Relaxed structures: P63/mmc MoS2(0001) on I-42d ZnCN2(110)

8 cells of MoS2(0001) on 2 of ZnCN2(110), with [1-100] along [001]; the film is strained by −0.9% and −3.2% in the plane and +1.6% along its normal. The learned potential PET-MAD placed the film on the substrate, for up to three pairs of terminations. DFT then relaxed up to 6 Å on each side of the interface, with the rest of the substrate held and the rest of the film rigid, and the same atoms of each slab alone.

The interface (24 C, 32 Mo, 48 N, 64 S and 24 Zn atoms), relaxed in r2SCAN+rVV10:
192
Lattice="5.4492 0 0 0 12.2934 0 0 0 56" pbc="T T F"
N 3.701 1.43 7.425
N 0.976 7.576 7.425
C 4.797 1.826 7.653
C 2.072 7.973 7.653
N 0.507 2.255 7.861
N 3.232 8.402 7.861
Zn 0.602 4.112 8.241
N 4.515 5.273 8.177
Zn 3.327 10.259 8.241
N 1.791 11.42 8.177
Zn 2.042 1.153 8.301
Zn 4.766 7.299 8.301
C 3.394 4.938 8.53
C 0.67 11.084 8.53
N 2.289 4.678 8.967
N 5.013 10.825 8.967
N 2.243 1.418 10.356
N 4.968 7.565 10.356
C 3.361 1.137 10.75
C 0.636 7.284 10.75
Zn 2.045 4.971 10.95
Zn 4.769 11.118 10.95
N 4.482 0.795 11.104
N 1.757 6.941 11.104
N 0.428 3.847 11.199
N 3.153 9.993 11.199
Zn 0.665 1.841 11.443
Zn 3.389 7.987 11.443
C 4.77 4.223 11.56
C 2.046 10.37 11.56
N 3.667 4.548 11.963
N 0.943 10.694 11.963
N 0.929 1.615 13.431
N 3.653 7.761 13.431
C 2.043 1.948 13.816
C 4.768 8.095 13.816
Zn 3.406 4.331 13.948
Zn 0.681 10.477 13.948
N 3.158 2.333 14.15
N 0.433 8.48 14.15
N 1.796 5.407 14.305
N 4.52 11.553 14.305
Zn 4.768 1.258 14.507
Zn 2.043 7.404 14.507
C 0.681 5.022 14.639
C 3.406 11.168 14.639
N 5.016 4.688 15.024
N 2.291 10.835 15.024
N 5.016 1.459 16.504
N 2.291 7.606 16.504
C 0.681 1.125 16.889
C 3.406 7.272 16.889
Zn 4.768 4.889 17.022
Zn 2.043 11.036 17.022
N 1.796 0.74 17.223
N 4.52 6.887 17.223
N 3.158 3.813 17.379
N 0.433 9.96 17.379
Zn 3.406 1.816 17.58
Zn 0.681 7.963 17.58
C 2.043 4.198 17.712
C 4.768 10.345 17.712
N 0.929 4.532 18.098
N 3.653 10.679 18.098
N 3.668 1.611 19.572
N 0.946 7.75 19.568
C 4.772 1.937 19.98
C 2.048 8.083 19.975
Zn 0.643 4.321 20.089
Zn 3.382 10.473 20.093
N 0.429 2.317 20.349
N 3.154 8.467 20.342
N 4.472 5.382 20.408
N 1.769 11.542 20.416
Zn 2.055 1.219 20.619
Zn 4.773 7.352 20.594
C 3.345 5.04 20.753
C 0.641 11.196 20.75
N 2.226 4.761 21.148
N 4.97 10.914 21.142
N 2.32 1.485 22.616
N 5.043 7.61 22.589
C 3.428 1.209 23.041
C 0.708 7.35 23.009
Zn 2.035 4.98 23.189
Zn 4.805 11.137 23.188
N 4.545 0.855 23.397
Zn 0.652 1.985 23.426
N 1.828 7.004 23.359
Zn 3.38 8.135 23.381
N 3.296 10.017 23.624
N 0.529 3.87 23.665
C 4.808 4.297 23.811
C 2.139 10.476 23.777
N 3.707 4.692 24.021
N 1.05 10.898 23.995
S 2.282 0.69 26.732
S 5.012 2.232 26.74
S 5.013 8.373 26.749
S 5.003 11.444 26.75
S 2.289 3.768 26.756
S 5.03 5.312 26.771
S 2.297 6.836 26.763
S 2.288 9.9 26.77
Mo 4.094 0.692 28.318
Mo 1.373 2.228 28.322
Mo 4.101 3.767 28.325
Mo 1.381 5.299 28.342
Mo 4.104 6.839 28.34
Mo 1.373 8.371 28.338
Mo 4.098 9.911 28.333
Mo 1.367 11.448 28.321
S 2.287 0.69 29.895
S 5.013 2.225 29.896
S 2.294 3.755 29.908
S 5.016 5.296 29.914
S 2.293 6.838 29.918
S 5.014 8.378 29.914
S 2.285 9.917 29.908
S 5.01 11.455 29.901
S 4.091 0.691 33.027
S 1.366 2.228 33.027
S 4.091 3.765 33.027
S 1.366 5.301 33.027
S 4.091 6.838 33.027
S 1.366 8.375 33.027
S 4.091 9.911 33.027
S 1.366 11.448 33.027
Mo 2.279 0.691 34.601
Mo 5.004 2.228 34.601
Mo 2.279 3.765 34.601
Mo 5.004 5.301 34.601
Mo 2.279 6.838 34.601
Mo 5.004 8.375 34.601
Mo 2.279 9.911 34.601
Mo 5.004 11.448 34.601
S 4.09 0.692 36.177
S 1.365 2.229 36.177
S 4.09 3.765 36.177
S 1.365 5.302 36.177
S 4.09 6.839 36.177
S 1.365 8.375 36.177
S 4.09 9.912 36.177
S 1.365 11.449 36.177
S 2.273 0.692 39.325
S 4.998 2.228 39.325
S 2.273 3.765 39.325
S 4.998 5.302 39.325
S 2.273 6.838 39.325
S 4.998 8.375 39.325
S 2.273 9.912 39.325
S 4.998 11.448 39.325
Mo 4.084 0.691 40.899
Mo 1.36 2.227 40.899
Mo 4.084 3.764 40.899
Mo 1.36 5.301 40.899
Mo 4.084 6.837 40.899
Mo 1.36 8.374 40.899
Mo 4.084 9.911 40.899
Mo 1.36 11.447 40.899
S 2.274 0.691 42.473
S 4.999 2.228 42.473
S 2.274 3.764 42.473
S 4.999 5.301 42.473
S 2.274 6.838 42.473
S 4.999 8.374 42.473
S 2.274 9.911 42.473
S 4.999 11.448 42.473
S 4.084 0.689 45.521
S 1.359 2.225 45.521
S 4.084 3.762 45.521
S 1.359 5.298 45.521
S 4.084 6.835 45.521
S 1.359 8.372 45.521
S 4.084 9.909 45.521
S 1.359 11.445 45.521
Mo 2.273 0.687 47.095
Mo 4.998 2.224 47.095
Mo 2.273 3.76 47.095
Mo 4.998 5.297 47.095
Mo 2.273 6.834 47.095
Mo 4.998 8.37 47.095
Mo 2.273 9.907 47.095
Mo 4.998 11.444 47.095
S 4.085 0.688 48.67
S 1.36 2.225 48.67
S 4.085 3.762 48.67
S 1.36 5.298 48.67
S 4.085 6.835 48.67
S 1.36 8.372 48.67
S 4.085 9.908 48.67
S 1.36 11.445 48.67

The strained slab of P63/mmc MoS2(0001) alone (32 Mo and 64 S atoms), relaxed in r2SCAN+rVV10:
96
Lattice="5.4492 0 0 0 12.2934 0 0 0 35.84" pbc="T T F"
S 2.281 0.693 7.002
S 5.005 2.23 7.002
S 2.281 3.767 7.002
S 5.005 5.303 7.002
S 2.281 6.84 7.002
S 5.005 8.377 7.002
S 2.281 9.913 7.002
S 5.005 11.45 7.002
Mo 4.09 0.692 8.576
Mo 1.366 2.229 8.576
Mo 4.09 3.766 8.576
Mo 1.365 5.302 8.576
Mo 4.09 6.839 8.576
Mo 1.366 8.376 8.576
Mo 4.09 9.912 8.576
Mo 1.366 11.449 8.576
S 2.28 0.695 10.15
S 5.005 2.232 10.149
S 5.005 5.304 10.15
S 2.28 6.841 10.149
S 5.005 8.378 10.15
S 2.28 9.915 10.149
S 5.005 11.451 10.15
S 2.28 3.768 10.15
S 4.088 0.687 13.195
S 1.364 2.224 13.195
S 4.088 3.76 13.195
S 1.364 5.297 13.195
S 4.088 6.834 13.195
S 1.364 8.37 13.195
S 4.088 9.907 13.195
S 1.364 11.444 13.195
Mo 2.277 0.687 14.77
Mo 5.002 2.224 14.77
Mo 2.277 3.76 14.77
Mo 5.002 5.297 14.77
Mo 2.277 6.834 14.77
Mo 5.002 8.37 14.77
Mo 2.277 9.907 14.77
Mo 5.002 11.444 14.77
S 4.088 0.688 16.345
S 1.363 2.224 16.345
S 4.088 3.761 16.345
S 1.363 5.298 16.345
S 4.088 6.834 16.345
S 1.363 8.371 16.345
S 4.088 9.908 16.345
S 1.363 11.444 16.345
S 2.271 0.687 19.493
S 4.995 2.224 19.493
S 2.271 3.761 19.493
S 4.995 5.298 19.493
S 2.271 6.834 19.493
S 4.995 8.371 19.493
S 2.271 9.908 19.493
S 4.995 11.444 19.493
Mo 4.082 0.686 21.067
Mo 1.357 2.223 21.067
Mo 4.082 3.76 21.067
Mo 1.357 5.296 21.067
Mo 4.082 6.833 21.067
Mo 1.357 8.37 21.067
Mo 4.082 9.906 21.067
Mo 1.357 11.443 21.067
S 2.272 0.686 22.641
S 4.996 2.223 22.641
S 2.272 3.76 22.641
S 4.996 5.296 22.641
S 2.272 6.833 22.641
S 4.996 8.37 22.641
S 2.272 9.906 22.641
S 4.996 11.443 22.641
S 4.081 0.684 25.689
S 1.357 2.221 25.689
S 4.081 3.757 25.689
S 1.357 5.294 25.689
S 4.081 6.831 25.689
S 1.357 8.367 25.689
S 4.081 9.904 25.689
S 1.357 11.441 25.689
Mo 2.271 0.682 27.263
Mo 4.995 2.219 27.263
Mo 2.271 3.756 27.263
Mo 4.995 5.293 27.263
Mo 2.271 6.829 27.263
Mo 4.995 8.366 27.263
Mo 2.271 9.902 27.263
Mo 4.995 11.439 27.263
S 4.082 0.684 28.838
S 1.358 2.22 28.838
S 4.082 3.757 28.838
S 1.358 5.294 28.838
S 4.082 6.83 28.838
S 1.358 8.367 28.838
S 4.082 9.904 28.838
S 1.358 11.441 28.838
